Relaxed structures from a DFT study of interstitial O near the interface of amorphous Al2O3 on amorphous InGa3Zn2O8

They can include metastable forms and reference structures, such as a clean host or a free molecule. Learned potentials proposed many of the starting structures, and made any amorphous part.

A periodic cell (Al52Ga30In10O159Zn20, charge +2), relaxed in r2SCAN:
271
Lattice="11 0 0 0 11 0 0 0 25.3497" pbc="T T T"
O 7.853 9.356 0.238
Ga 8.314 3.884 0.299
O 0.263 9.88 0.332
In 2.495 3.858 0.455
Zn 7.516 0.289 0.738
Zn 3.579 0.641 0.697
O 5.567 7.177 0.706
Ga 5.515 5.203 0.976
Ga 3.399 7.315 1.03
Ga 9.564 9.072 0.971
O 5.805 3.178 1.242
O 3.661 5.443 1.161
O 8.913 5.449 1.224
In 10.969 6.156 1.238
O 1.497 7.695 1.215
O 2.98 2.254 1.697
O 8.96 2.814 1.671
O 0.348 0.947 1.832
Zn 10.907 2.829 1.772
O 3.274 10.066 1.752
Zn 1.42 9.688 1.946
O 6.248 0.325 2.221
O 8.963 10.529 2.167
O 0.771 4.452 2.346
O 9.858 7.766 2.352
Ga 6.027 2.07 2.65
O 5.976 5.503 2.811
Zn 8.293 6.405 2.812
O 3.915 7.783 2.809
O 7.222 7.987 3.063
Ga 10.258 0.338 3.222
Zn 8.663 3.67 3.325
Ga 5.602 7.269 3.377
Ga 2.805 1.985 3.476
Ga 3.842 9.845 3.473
In 7.276 9.994 3.5
O 0.364 9.795 3.642
O 4.628 2.518 3.883
Zn 4.754 4.538 3.904
O 0.943 6.694 3.912
O 7.255 2.44 3.984
Ga 10.696 8.041 3.987
Ga 1.256 4.803 4.103
O 2.853 0.323 4.158
O 9.996 1.85 4.316
O 8.697 5.242 4.344
Zn 2.769 7.134 4.355
O 5.41 9.73 4.415
O 1.756 2.957 4.59
O 3.125 5.217 4.746
O 8.673 10.665 4.935
O 2.958 8.898 5.073
Ga 8.297 1.505 5.242
O 5.197 7.22 5.215
Zn 1.596 10.324 5.158
Ga 5.48 2.42 5.58
O 5.873 4.241 5.632
O 10.011 7.961 5.661
Zn 10.69 2.886 5.89
O 0.506 4.683 5.858
Ga 4.628 8.857 6.015
O 6.645 1.113 6.134
In 7.777 4.952 6.23
Zn 4.748 5.832 6.382
O 8.738 2.862 6.525
In 2.427 3.833 6.561
Zn 10.733 6.311 6.618
In 9.116 9.555 6.71
O 0.523 10.278 6.699
O 4.036 2.426 6.751
O 4.544 10.445 7.027
O 7.078 9.138 7.211
Ga 6.325 10.796 7.446
O 0.946 2.436 7.451
O 9.163 5.728 7.5
O 1.345 7.035 7.451
O 6.272 6.001 7.62
Zn 1.486 0.558 7.782
O 3.644 5.091 7.761
O 4.21 8.042 7.818
Ga 0.846 8.726 7.77
O 8.816 0.233 8.095
Ga 4.435 1.903 8.46
In 8.036 2.221 8.505
O 10.111 8.817 8.474
O 6.128 1.188 8.721
Zn 2.884 6.721 8.721
Ga 3.854 9.79 8.708
In 6.182 7.821 8.791
O 3.138 0.727 8.904
Ga 5.4 4.826 8.939
O 2.011 9.533 8.889
O 7.118 4.046 9.027
Ga 0.365 2.741 9.221
Zn 8.78 5.15 9.295
O 9.645 3.241 9.54
O 5.522 9.721 9.615
O 0.234 0.876 9.714
O 4.502 3.291 9.663
O 1.618 3.964 9.802
Ga 9.574 10.939 9.799
Ga 9.512 7.902 9.94
O 4.86 6.305 9.955
O 7.8 7.255 9.953
Zn 1.895 0.046 10.371
O 10.106 6.231 10.358
Zn 6.31 0.252 10.582
O 8.21 1.032 10.566
O 2.133 6.935 10.614
Ga 3.077 3.348 10.817
O 9.776 9.479 10.989
In 0.776 5.402 11.197
O 3.031 9.806 11.274
O 2.445 1.75 11.484
In 9.177 2.601 11.682
Zn 7.835 6.316 11.751
Ga 4.423 6.375 11.756
Ga 2.206 8.315 11.877
O 5.312 1.055 12.036
O 3.519 4.683 12.03
O 0.021 3.542 12.055
O 8.207 4.466 12.11
O 6.074 6.925 12.388
Zn 3.685 0.179 12.491
O 10.295 1.061 12.805
Ga 1.069 1.558 12.758
Ga 9.861 9.122 12.846
O 3.493 7.487 12.963
O 8.513 7.84 12.959
O 0.643 8.355 12.975
O 0.681 5.67 13.294
O 1.976 0.057 13.448
Ga 6.188 1.889 13.38
Ga 6.747 8.264 13.512
O 8.034 2.128 13.603
O 5.993 3.703 13.638
O 6.59 10.059 13.738
Al 0.183 4.078 13.833
Zn 4.104 4.134 13.753
Al 7.843 4.095 13.809
O 1.397 2.791 14.023
Al 0.738 7.098 14.268
O 9.724 10.041 14.431
Ga 9.465 0.956 14.571
O 9.556 4.02 14.56
O 7.527 5.616 14.768
Al 3.765 7.518 14.791
O 4.214 5.718 14.993
O 5.538 1.379 15.09
O 5.783 7.625 15.059
O 3.407 9.322 15.065
Al 2.049 10.498 15.087
O 2.12 6.843 15.28
O 10.374 7.323 15.329
Al 6.509 10.865 15.278
O 3.325 3.448 15.509
Al 5.896 5.799 15.579
Al 8.81 6.529 15.681
Al 1.543 2.519 15.799
O 0.848 4.31 15.838
Al 2.554 5.152 15.844
O 8.095 0.399 15.891
O 10.598 1.913 15.884
Al 9.984 9.038 15.947
O 2.373 0.957 16.025
O 0.737 9.694 16.001
Al 4.843 2.715 16.14
O 8.293 8.236 16.059
Al 9.903 3.593 16.341
O 5.882 4.138 16.432
O 5.789 9.825 16.48
Al 6.62 8.225 16.694
Al 4.124 9.387 16.695
O 8.198 2.901 16.936
O 9.09 5.22 16.893
O 4.132 7.676 17.011
O 6.744 6.379 17.144
Al 7.406 4.453 17.292
Al 8.059 1.237 17.455
O 2.638 5.315 17.597
O 4.443 1.983 17.653
O 1.661 2.588 17.747
Al 1.258 9.681 17.716
O 3.02 10.231 17.665
Al 2.818 1.069 17.906
O 10.249 9.176 18.023
Al 2.944 6.994 18.11
O 10.458 3.526 18.172
O 1.495 8.009 18.179
O 6.643 0.606 18.316
Al 1.282 4.343 18.358
O 6.895 8.547 18.432
O 9.453 0.845 18.473
Al 0.028 1.819 18.484
O 1.006 0.23 18.563
O 0.254 5.802 18.651
Al 10.822 7.536 18.821
Al 9.574 5.106 18.873
Al 7.322 6.859 18.888
O 7.653 4.816 19.018
O 9.084 6.918 18.997
Al 5.287 1.584 19.195
Al 6.461 10.068 19.343
Al 9.531 10.271 19.328
O 3.534 0.994 19.655
O 4.827 9.336 19.724
O 3.522 6.776 19.758
O 6.278 2.854 20.078
O 1.906 4.224 20.108
O 6.084 6.421 20.108
O 0.547 1.91 20.202
O 8.03 10.034 20.217
Al 1.058 0.184 20.464
Al 6.471 4.666 20.458
O 5.796 0.456 20.629
O 9.843 4.818 20.623
O 0.147 7.783 20.561
Al 4.954 7.772 20.647
O 2.227 9.81 20.619
Al 3.917 10.56 20.681
Al 2.771 5.595 20.798
O 10.499 10.379 20.767
O 4.699 4.156 21.051
Al 1.272 3.025 21.294
Al 10.858 6.163 21.327
Al 6.703 1.794 21.516
Al 1.759 8.271 21.538
O 6.302 8.556 21.662
O 1.583 6.37 21.801
O 3.624 8.093 21.912
Al 7.678 9.573 21.897
O 8.386 2.321 22.037
O 7.368 4.848 22.041
O 3.925 5.034 22.032
Al 9.142 4.148 22.186
O 1.056 0.433 22.268
O 2.677 2.47 22.308
O 0.126 3.678 22.43
O 3.98 10.949 22.508
Al 10.681 10.228 22.602
Al 4.168 3.335 22.706
O 9.827 6.127 22.721
O 9.164 9.084 22.732
O 7.179 0.104 22.847
O 5.688 2.404 22.868
Al 2.518 0.823 23.067
O 0.873 8.876 23.057
Al 8.522 1.329 23.513
Al 6.756 5.73 23.462
Al 4.276 7.956 23.517
Al 5.448 10.848 23.546
O 5.205 6.49 23.559
Al 9.322 7.518 23.589
O 10.021 0.46 23.93
Al 0.039 3.896 24.142
O 9.271 3.878 24.064
O 7.684 7.105 24.098
O 5.457 9.174 24.149
O 4.095 3.414 24.476
O 2.127 0.523 24.724
O 2.941 8.015 24.658
Al 5.751 2.577 24.807
Al 1.114 8.402 24.808
O 7.579 1.895 24.909
O 6.663 4.568 24.854
O 5.179 0.844 24.964
O 0.971 5.124 24.981
O 10.345 7.694 25.019
Al 6.637 8.191 25.066
O 0.53 2.561 25.175
Al 0.428 0.725 25.299

A periodic cell (Al52Ga30In10O159Zn20, charge +2), relaxed in r2SCAN:
271
Lattice="11 0 0 0 11 0 0 0 25.3497" pbc="T T T"
Ga 8.352 3.899 0.203
O 7.864 9.378 0.225
O 0.284 9.909 0.292
In 2.463 3.865 0.465
O 5.518 7.109 0.603
Zn 3.588 0.666 0.727
Zn 7.584 0.35 0.773
Ga 5.503 5.177 0.999
Ga 3.418 7.301 1.008
Ga 9.578 9.097 0.954
O 8.934 5.468 1.101
O 5.799 3.189 1.219
O 3.644 5.425 1.16
O 1.505 7.721 1.198
In 10.976 6.185 1.286
O 8.951 2.821 1.587
O 2.977 2.269 1.701
Zn 10.883 2.865 1.706
O 3.293 10.055 1.714
O 0.332 0.998 1.762
Zn 1.439 9.699 1.921
O 8.976 10.559 2.137
O 6.254 0.338 2.195
O 0.792 4.435 2.303
O 9.839 7.789 2.332
Ga 6.012 2.081 2.637
Zn 8.269 6.393 2.737
O 5.985 5.509 2.804
O 3.924 7.778 2.775
O 7.197 8.005 2.951
Ga 10.277 0.371 3.182
Zn 8.667 3.661 3.273
Ga 5.605 7.278 3.381
Ga 3.845 9.823 3.443
Ga 2.811 1.99 3.483
In 7.273 9.994 3.48
O 0.366 9.821 3.598
O 0.918 6.688 3.814
O 7.273 2.44 3.929
O 4.631 2.526 3.876
Zn 4.76 4.563 3.924
Ga 10.695 8.056 3.963
O 2.859 0.307 4.114
Ga 1.255 4.782 4.073
O 9.991 1.872 4.266
O 8.69 5.246 4.273
Zn 2.755 7.111 4.307
O 5.412 9.708 4.389
O 1.736 2.929 4.588
O 3.086 5.203 4.668
O 8.671 10.673 4.905
O 2.945 8.876 5.025
Zn 1.608 10.322 5.134
Ga 8.293 1.515 5.204
O 5.188 7.194 5.191
Ga 5.462 2.429 5.581
O 5.89 4.235 5.617
O 10.023 7.985 5.631
O 0.501 4.695 5.812
Zn 10.678 2.906 5.872
Ga 4.604 8.822 5.985
O 6.633 1.112 6.089
In 7.797 4.989 6.194
Zn 4.79 5.824 6.42
O 8.727 2.862 6.484
In 2.413 3.85 6.544
Zn 10.743 6.319 6.606
O 4.016 2.411 6.737
In 9.113 9.561 6.682
O 0.573 10.284 6.697
O 4.514 10.427 6.987
O 7.079 9.145 7.195
O 0.93 2.45 7.434
Ga 6.294 10.789 7.381
O 9.177 5.729 7.475
O 1.342 7.04 7.462
O 6.313 5.973 7.645
O 3.626 5.065 7.745
Zn 1.502 0.592 7.752
O 4.214 8.025 7.778
Ga 0.865 8.734 7.773
O 8.843 0.248 8.05
Ga 4.423 1.899 8.449
O 10.112 8.838 8.444
In 8.017 2.206 8.458
O 6.109 1.15 8.685
Zn 2.901 6.694 8.679
Ga 3.85 9.764 8.675
In 6.181 7.795 8.764
O 3.124 0.719 8.897
O 2.028 9.482 8.94
Ga 5.458 4.802 8.952
O 7.128 3.974 9.121
Ga 0.359 2.724 9.213
Zn 8.777 5.116 9.242
O 9.634 3.202 9.498
O 5.484 9.681 9.617
O 0.242 0.859 9.702
O 4.505 3.268 9.666
O 1.638 3.929 9.784
Ga 9.58 10.919 9.75
O 4.874 6.281 9.942
Ga 9.508 7.87 9.872
O 7.792 7.26 9.957
O 10.128 6.218 10.307
Zn 1.893 0.033 10.367
O 8.193 0.974 10.545
Zn 6.277 0.223 10.556
O 2.227 6.912 10.643
Ga 3.085 3.319 10.818
O 9.787 9.449 10.935
In 0.808 5.404 11.118
O 2.997 9.829 11.343
O 2.441 1.747 11.549
In 9.109 2.585 11.61
Zn 7.773 6.286 11.713
Ga 4.356 6.38 11.717
O 10.977 3.523 11.923
Ga 2.204 8.315 11.893
O 5.298 1.023 12.044
O 3.498 4.668 12.027
O 8.213 4.459 12.143
O 6.019 6.893 12.39
Zn 3.65 0.186 12.55
O 10.273 1.123 12.809
Ga 1.061 1.555 12.813
Ga 9.828 9.059 12.755
O 8.465 7.815 12.936
O 3.464 7.472 13.001
O 0.622 8.308 12.955
O 0.674 5.608 13.243
Ga 6.167 1.863 13.384
O 1.924 0.062 13.533
Ga 6.7 8.235 13.492
O 8.013 2.121 13.616
Al 0.035 4.041 13.625
O 5.972 3.674 13.673
Zn 4.101 4.158 13.747
Al 7.813 4.077 13.82
O 6.552 10.025 13.765
O 1.257 2.86 14.077
Al 0.739 7.022 14.215
O 9.71 10.03 14.312
Ga 9.427 0.958 14.542
O 9.557 4.045 14.589
O 7.501 5.582 14.801
Al 3.733 7.5 14.821
O 4.208 5.709 15.027
O 5.522 1.354 15.099
O 5.793 7.614 15.087
O 3.327 9.294 15.11
O 10.336 7.258 15.22
Al 1.958 10.461 15.169
O 2.082 6.781 15.287
Al 6.482 10.838 15.297
O 3.296 3.424 15.49
Al 5.884 5.798 15.619
Al 8.8 6.47 15.697
Al 9.949 8.975 15.725
Al 1.456 2.5 15.838
O 8.094 0.343 15.892
O 10.541 1.891 15.887
Al 2.579 5.12 15.884
O 2.285 0.942 16.057
Al 4.817 2.7 16.129
O 8.331 8.212 16.098
O 0.602 9.657 16.108
O 0.878 4.275 16.181
Al 9.867 3.56 16.376
O 5.838 4.134 16.479
O 5.757 9.806 16.515
Al 6.63 8.216 16.719
Al 4.079 9.38 16.727
O 8.15 2.861 16.93
O 9.058 5.194 16.94
O 4.125 7.663 17.007
O 6.76 6.382 17.178
Al 7.376 4.419 17.321
Al 8.072 1.19 17.459
O 4.397 1.933 17.621
O 2.716 5.307 17.643
O 2.918 10.184 17.674
O 1.611 2.518 17.823
Al 2.751 1.024 17.919
Al 1.138 9.607 17.854
Al 2.976 6.989 18.134
O 10.355 3.439 18.217
Al 1.219 4.328 18.162
O 6.638 0.588 18.322
O 1.518 7.935 18.302
O 10.367 9.06 18.43
O 9.43 0.777 18.532
O 6.971 8.543 18.451
Al 10.994 1.795 18.576
O 0.18 5.696 18.647
O 0.971 0.22 18.66
Al 7.38 6.846 18.94
O 7.602 4.779 19.049
Al 9.527 5.005 18.959
Al 10.911 7.394 19.061
Al 5.254 1.565 19.151
O 9.125 6.829 19.286
Al 6.468 10.053 19.34
Al 9.517 10.232 19.457
O 3.512 0.996 19.651
O 4.83 9.325 19.709
O 3.596 6.777 19.767
O 1.931 4.245 20.007
O 6.184 2.841 20.064
O 6.094 6.442 20.105
O 0.497 1.933 20.319
O 7.99 10.022 20.302
Al 6.294 4.652 20.446
Al 1.038 0.207 20.537
Al 3.219 5.283 20.521
O 5.749 0.431 20.616
O 2.229 9.851 20.62
O 9.747 4.536 20.715
Al 4.98 7.789 20.656
Al 3.947 10.579 20.668
O 0.668 7.177 20.829
O 10.523 10.315 20.876
Al 1.394 3.082 21.235
O 4.575 4.433 21.183
Al 6.594 1.772 21.48
Al 10.876 5.694 21.515
Al 1.822 8.403 21.571
O 6.222 8.512 21.782
O 3.569 8.1 21.915
O 8.287 2.221 21.989
O 7.225 4.814 22.026
Al 7.615 9.515 21.958
Al 8.795 3.984 22.126
O 1.079 0.44 22.337
O 2.75 2.5 22.263
O 2.6 5.832 22.275
O 0.612 4.199 22.374
O 3.985 10.924 22.517
Al 4.201 3.457 22.686
Al 10.671 10.223 22.679
O 5.67 2.453 22.839
O 9.793 6.131 22.762
O 9.138 9.072 22.764
O 7.121 0.051 22.888
Al 2.566 0.872 23.081
O 0.889 8.867 23.061
O 3.36 5.374 23.211
O 5.053 6.393 23.246
Al 6.676 5.734 23.439
Al 8.454 1.255 23.497
Al 4.284 7.984 23.509
Al 9.268 7.509 23.614
Al 5.422 10.807 23.595
O 9.989 0.467 23.923
O 9.32 3.775 23.876
Al 0.077 4.025 24.057
O 7.578 7.122 24.059
O 5.421 9.154 24.232
O 4.086 3.403 24.475
O 2.933 7.98 24.624
O 2.157 0.582 24.732
Al 5.739 2.58 24.791
O 6.659 4.562 24.799
Al 1.111 8.394 24.821
O 7.563 1.915 24.871
O 5.16 0.864 24.952
O 0.544 2.626 25.045
O 0.951 5.205 24.999
O 10.325 7.724 25.014
Al 6.633 8.208 25.151
Al 0.449 0.772 25.265

A periodic cell (Al52Ga30In10O159Zn20, charge +1, net moment 1 μB), relaxed in r2SCAN:
271
Lattice="11 0 0 0 11 0 0 0 25.3497" pbc="T T T"
Ga 8.325 3.901 0.25
O 7.843 9.356 0.213
O 0.258 9.871 0.292
In 2.499 3.86 0.436
Zn 7.543 0.308 0.737
Zn 3.575 0.634 0.689
O 5.542 7.157 0.674
Ga 9.557 9.067 0.931
Ga 5.509 5.21 0.963
Ga 3.416 7.313 1.01
O 5.756 3.178 1.205
O 3.649 5.434 1.157
O 8.917 5.46 1.157
O 1.49 7.694 1.195
In 10.96 6.161 1.271
O 8.949 2.812 1.618
O 2.963 2.252 1.675
Zn 10.896 2.827 1.726
O 3.263 10.053 1.72
O 0.333 0.947 1.787
Zn 1.411 9.665 1.921
O 8.953 10.532 2.134
O 6.236 0.334 2.188
O 0.752 4.428 2.338
O 9.839 7.778 2.321
Ga 6.008 2.081 2.619
O 5.978 5.501 2.795
Zn 8.263 6.394 2.763
O 3.904 7.784 2.788
O 7.213 7.992 3.059
Ga 10.251 0.342 3.185
Zn 8.664 3.673 3.282
Ga 5.592 7.27 3.361
Ga 3.825 9.83 3.446
Ga 2.798 1.989 3.462
In 7.255 9.998 3.479
O 0.349 9.8 3.61
O 7.253 2.444 3.936
O 4.62 2.528 3.864
Zn 4.745 4.562 3.901
O 0.914 6.691 3.86
Ga 10.675 8.044 3.966
O 2.841 0.314 4.117
Ga 1.241 4.785 4.084
O 9.991 1.853 4.275
O 8.696 5.242 4.302
Zn 2.755 7.115 4.329
O 5.39 9.738 4.399
O 1.735 2.924 4.588
O 3.082 5.196 4.677
O 8.658 10.675 4.907
O 2.924 8.889 5.042
Zn 1.582 10.33 5.13
Ga 8.293 1.52 5.201
O 5.148 7.207 5.182
Ga 5.473 2.442 5.559
O 5.889 4.252 5.612
O 10.006 7.984 5.642
O 0.505 4.684 5.833
Zn 10.695 2.886 5.866
Ga 4.587 8.837 5.984
O 6.636 1.126 6.095
In 7.798 4.989 6.211
Zn 4.791 5.828 6.41
O 8.737 2.864 6.488
In 2.426 3.848 6.538
Zn 10.738 6.318 6.6
O 4.037 2.426 6.737
In 9.12 9.577 6.688
O 0.537 10.289 6.691
O 4.514 10.44 6.995
O 7.086 9.164 7.206
O 0.947 2.439 7.441
Ga 6.293 10.804 7.378
O 9.178 5.736 7.492
O 1.329 7.049 7.469
O 6.307 5.998 7.647
O 3.628 5.079 7.749
Zn 1.506 0.571 7.768
O 4.204 8.044 7.795
Ga 0.849 8.741 7.772
O 8.859 0.261 8.065
Ga 4.439 1.92 8.451
In 8.032 2.215 8.465
O 10.109 8.861 8.477
O 6.122 1.164 8.689
Zn 2.891 6.703 8.685
Ga 3.851 9.787 8.685
In 6.181 7.819 8.765
O 3.143 0.745 8.91
Ga 5.455 4.825 8.948
O 2.014 9.549 8.896
O 7.128 3.99 9.101
Ga 0.369 2.736 9.21
Zn 8.778 5.122 9.255
O 9.645 3.216 9.513
O 5.485 9.699 9.626
O 0.247 0.878 9.721
O 4.511 3.293 9.667
O 1.63 3.955 9.795
Ga 9.595 10.922 9.765
Ga 9.503 7.904 9.914
O 4.87 6.3 9.955
O 7.779 7.319 9.982
Zn 1.903 0.064 10.376
O 10.076 6.232 10.36
Zn 6.301 0.232 10.553
O 8.21 0.986 10.556
O 2.141 6.949 10.607
Ga 3.088 3.353 10.816
O 9.807 9.473 10.982
In 0.781 5.422 11.136
O 3.002 9.83 11.317
O 2.456 1.774 11.542
In 9.134 2.585 11.635
Zn 7.842 6.309 11.727
Ga 4.436 6.382 11.747
Ga 2.208 8.314 11.881
O 5.324 1.037 12.037
O 10.989 3.54 11.954
O 3.523 4.694 12.03
O 8.229 4.465 12.141
O 6.081 6.898 12.415
Zn 3.684 0.187 12.52
O 10.304 1.11 12.832
Ga 1.088 1.569 12.819
Ga 9.865 9.1 12.823
O 3.502 7.49 12.967
O 8.515 7.832 12.966
O 0.652 8.338 12.984
O 0.659 5.647 13.264
Ga 6.193 1.875 13.38
O 1.982 0.081 13.516
Ga 6.752 8.248 13.52
O 8.037 2.132 13.613
O 5.99 3.687 13.665
Al 0.063 4.065 13.66
Al 7.829 4.097 13.822
Zn 4.116 4.167 13.751
O 6.588 10.043 13.76
O 1.292 2.876 14.073
Al 0.744 7.059 14.253
O 9.739 10.035 14.404
Ga 9.46 0.958 14.574
O 9.566 4.047 14.593
O 7.523 5.615 14.786
Al 3.769 7.522 14.793
O 4.235 5.732 15.015
O 5.54 1.369 15.09
O 5.801 7.636 15.089
O 3.397 9.31 15.103
Al 2.038 10.492 15.153
O 2.123 6.815 15.274
O 10.37 7.289 15.297
Al 6.504 10.853 15.295
O 3.327 3.455 15.49
Al 5.908 5.821 15.618
Al 8.81 6.507 15.707
Al 1.499 2.542 15.837
O 8.1 0.383 15.896
O 10.573 1.918 15.905
Al 2.607 5.157 15.891
Al 9.995 9.002 15.879
O 2.333 0.986 16.036
Al 4.848 2.723 16.122
O 0.91 4.311 16.139
O 8.327 8.233 16.096
O 0.703 9.675 16.058
Al 9.869 3.582 16.379
O 5.867 4.155 16.463
O 5.79 9.821 16.512
Al 6.645 8.232 16.739
Al 4.122 9.379 16.74
O 8.161 2.886 16.946
O 9.056 5.211 16.928
O 4.151 7.673 17.055
O 6.764 6.399 17.177
Al 7.386 4.446 17.34
Al 8.066 1.217 17.467
O 4.437 1.973 17.62
O 2.969 10.234 17.643
O 2.727 5.328 17.651
O 1.652 2.564 17.81
Al 1.212 9.649 17.791
Al 2.798 1.067 17.903
O 10.395 3.483 18.193
Al 1.217 4.373 18.162
Al 2.988 7.002 18.179
O 10.328 9.103 18.197
O 6.646 0.601 18.326
O 1.543 7.995 18.289
O 9.456 0.811 18.488
Al 0.017 1.82 18.516
O 0.187 5.77 18.534
O 6.966 8.559 18.468
O 0.99 0.236 18.598
Al 9.553 5.077 18.934
Al 7.369 6.863 18.955
Al 10.904 7.448 18.992
O 7.619 4.819 19.06
Al 5.282 1.587 19.16
O 9.123 6.899 19.209
Al 6.471 10.058 19.383
Al 9.544 10.246 19.365
O 3.538 1.027 19.635
O 4.805 9.347 19.674
O 3.558 6.768 19.826
O 6.196 2.87 20.078
O 1.831 4.342 20.106
O 6.071 6.449 20.105
O 0.512 1.928 20.247
O 8.047 10.092 20.259
Al 1.045 0.215 20.48
Al 6.313 4.676 20.488
O 5.777 0.453 20.614
O 2.248 9.891 20.585
O 9.83 4.646 20.651
Al 3.178 5.313 20.663
O 0.591 7.313 20.729
Al 4.98 7.822 20.674
Al 3.957 10.6 20.652
O 10.565 10.26 20.784
O 4.565 4.445 21.245
Al 1.335 3.049 21.255
Al 6.668 1.791 21.481
Al 0.01 5.733 21.527
Al 1.825 8.444 21.53
O 6.289 8.604 21.649
O 3.57 8.139 21.911
Al 7.669 9.565 21.915
O 8.349 2.298 21.995
O 7.281 4.833 22.028
O 2.736 2.479 22.243
Al 8.939 4.133 22.151
O 1.046 0.468 22.28
O 0.38 3.942 22.411
O 2.671 5.625 22.452
O 3.982 10.954 22.483
Al 4.219 3.381 22.647
Al 10.671 10.226 22.625
O 9.765 6.053 22.711
O 1.494 6.178 22.72
O 9.171 9.056 22.722
O 5.699 2.431 22.834
O 7.16 0.089 22.862
O 0.906 8.914 23.04
Al 2.539 0.844 23.051
O 5.113 6.385 23.308
Al 6.671 5.745 23.432
Al 8.488 1.329 23.499
Al 4.269 7.868 23.495
Al 5.428 10.793 23.545
Al 9.287 7.472 23.561
O 9.992 0.457 23.906
O 9.278 3.764 23.966
Al 0.036 3.899 24.117
O 7.631 7.105 24.063
O 5.413 9.129 24.155
O 4.089 3.475 24.408
O 2.933 7.972 24.637
O 2.134 0.526 24.7
Al 5.735 2.583 24.773
O 6.665 4.569 24.825
Al 1.115 8.372 24.788
O 5.139 0.857 24.912
O 7.549 1.898 24.889
O 0.919 5.098 25.034
O 10.344 7.678 24.967
O 0.528 2.542 25.106
Al 6.618 8.187 25.076
Al 0.433 0.716 25.273
